Relaxed structures: F-43m GaSb(110) on I41/amd HfSiO4(100)

3 cells of GaSb(110) on 2 of HfSiO4(100), with [001] along [001]; the film is strained by +1.2% and −2.4% in the plane and +0.8% along its normal. The learned potential PET-MAD placed the film on the substrate, for up to three pairs of terminations. DFT then relaxed up to 6 Å on each side of the interface, with the rest of the substrate held and the rest of the film rigid, and the same atoms of each slab alone.

The strained slab of F-43m GaSb(110) alone (33 Ga and 33 Sb atoms), relaxed in r2SCAN+rVV10:
66
Lattice="5.9625 0 0 0 13.114 0 0 0 35.84" pbc="T T F"
Sb 4.821 2.17 6.751
Sb 4.822 6.54 6.75
Sb 4.821 10.912 6.752
Ga 3.559 4.355 7.518
Ga 3.559 8.725 7.518
Ga 3.559 13.098 7.518
Ga 0.09 2.17 9.121
Ga 0.09 6.541 9.121
Ga 0.09 10.913 9.122
Sb 1.596 4.355 9.246
Sb 1.596 8.727 9.246
Sb 1.597 13.098 9.246
Sb 4.612 2.167 11.364
Ga 3.119 4.352 11.412
Sb 4.612 6.538 11.364
Ga 3.119 8.723 11.412
Sb 4.612 10.909 11.364
Ga 3.119 13.095 11.412
Ga 0.122 2.164 13.566
Sb 1.609 4.348 13.565
Ga 0.122 6.535 13.566
Sb 1.609 8.72 13.565
Ga 0.122 10.906 13.566
Sb 1.609 13.091 13.565
Sb 4.59 2.163 15.743
Ga 3.103 4.349 15.743
Sb 4.59 6.534 15.743
Ga 3.103 8.721 15.743
Sb 4.59 10.905 15.743
Ga 3.103 13.092 15.743
Ga 0.122 2.164 17.921
Sb 1.609 4.348 17.921
Ga 0.122 6.535 17.921
Sb 1.609 8.72 17.921
Ga 0.122 10.906 17.921
Sb 1.609 13.091 17.921
Sb 4.59 2.163 20.099
Ga 3.103 4.349 20.099
Sb 4.59 6.534 20.099
Ga 3.103 8.721 20.099
Sb 4.59 10.905 20.099
Ga 3.103 13.092 20.099
Ga 0.122 2.164 22.276
Sb 1.609 4.348 22.276
Ga 0.122 6.535 22.276
Sb 1.609 8.72 22.276
Ga 0.122 10.906 22.276
Sb 1.609 13.091 22.276
Ga 3.119 4.356 24.436
Ga 3.119 8.727 24.436
Ga 3.119 13.098 24.436
Sb 4.613 2.17 24.475
Sb 4.613 6.541 24.475
Sb 4.613 10.912 24.475
Sb 1.596 4.362 26.593
Sb 1.596 8.734 26.593
Sb 1.596 13.105 26.593
Ga 0.094 2.178 26.727
Ga 0.094 6.549 26.727
Ga 0.094 10.921 26.727
Ga 3.558 4.356 28.32
Ga 3.558 8.727 28.32
Ga 3.558 13.099 28.32
Sb 4.815 2.171 29.087
Sb 4.815 6.542 29.087
Sb 4.815 10.913 29.087
